Relaxed structures: In0.875Ga0.125As0.4375P0.5625/In0.3125Al0.6875As0.9375P0.0625 on InP(001)

Each layer is strained to the substrate's lattice, and an alloy is one quasirandom cell.

A superlattice of the two layers (Al15As33Ga2In31P15), relaxed in r2SCAN:
96
Lattice="8.3226 0 0 0 8.3226 0 0 0 34.8663" pbc="T T T"
In 4.231 8.309 0.634
In 4.193 4.18 0.745
In 8.26 0.014 0.757
In 8.304 4.155 0.866
P 6.205 0.019 2.229
P 2.132 4.18 2.249
As 2.121 8.315 2.174
P 6.199 4.153 2.299
In 2.129 2.099 3.714
In 6.195 2.059 3.742
In 6.177 6.274 3.705
In 2.154 6.237 3.75
As 0.012 2.085 5.23
As 8.311 6.239 5.189
P 4.183 6.342 5.285
As 4.148 1.983 5.363
In 4.184 4.236 6.724
Ga 4.187 8.241 6.724
In 8.303 4.182 6.771
In 8.304 8.303 6.759
P 6.127 8.301 8.104
P 6.225 4.173 8.204
As 2.192 8.205 8.195
As 2.1 4.274 8.296
In 6.163 2.055 9.59
In 6.215 6.261 9.636
In 2.15 2.05 9.672
Ga 2.109 6.268 9.718
P 0.083 6.265 10.996
As 8.295 2.063 11.098
P 4.078 6.252 11.069
P 4.183 2.072 11.169
In 0.017 4.24 12.548
In 4.144 4.19 12.57
In 8.299 8.247 12.577
In 4.178 8.295 12.594
P 6.248 4.213 13.999
P 2.073 4.187 14.05
As 2.062 8.306 14.128
P 6.252 8.273 14.07
In 6.273 2.107 15.43
In 2.038 2.155 15.57
In 2.098 6.176 15.629
In 6.22 6.214 15.566
As 4.204 2.09 16.998
As 8.263 2.195 17.131
P 4.18 6.223 17.068
As 8.298 6.126 17.164
In 4.196 8.298 18.52
In 8.283 0.006 18.577
In 4.207 4.171 18.554
Al 8.276 4.154 18.611
As 2.099 0.08 20.048
As 2.001 4.076 19.972
As 6.318 4.178 20.123
As 6.219 8.306 20.18
Al 2.08 2.096 21.409
Al 6.24 2.091 21.462
In 2.105 6.22 21.481
Al 6.206 6.231 21.523
As 0.023 2.079 22.785
As 4.137 2.093 22.788
P 4.248 6.235 22.905
As 8.23 6.243 22.92
Al 4.158 4.179 24.148
Al 0.009 0.032 24.181
Al 0.008 4.129 24.176
Al 4.157 8.309 24.152
As 6.247 0.102 25.481
As 6.238 4.057 25.459
As 2.088 4.169 25.527
As 2.076 8.316 25.548
Al 2.072 2.093 26.896
Al 6.251 2.093 26.902
Al 2.065 6.229 26.917
In 6.263 6.229 26.919
As 4.168 2.078 28.193
As 8.314 2.174 28.275
As 4.06 6.249 28.318
As 0.106 6.148 28.396
In 4.167 0.044 29.825
In 8.32 0.03 29.812
Al 0.004 4.13 29.795
In 4.161 4.121 29.808
As 1.979 4.045 31.248
As 6.344 4.166 31.277
As 2.078 0.11 31.364
As 6.247 8.317 31.409
Al 2.053 2.11 32.734
Al 6.272 2.118 32.675
In 2.099 6.209 32.729
Al 6.224 6.203 32.708
As 4.18 2.127 33.986
As 8.307 2.116 34.077
P 4.279 6.202 34.065
As 8.21 6.212 34.136
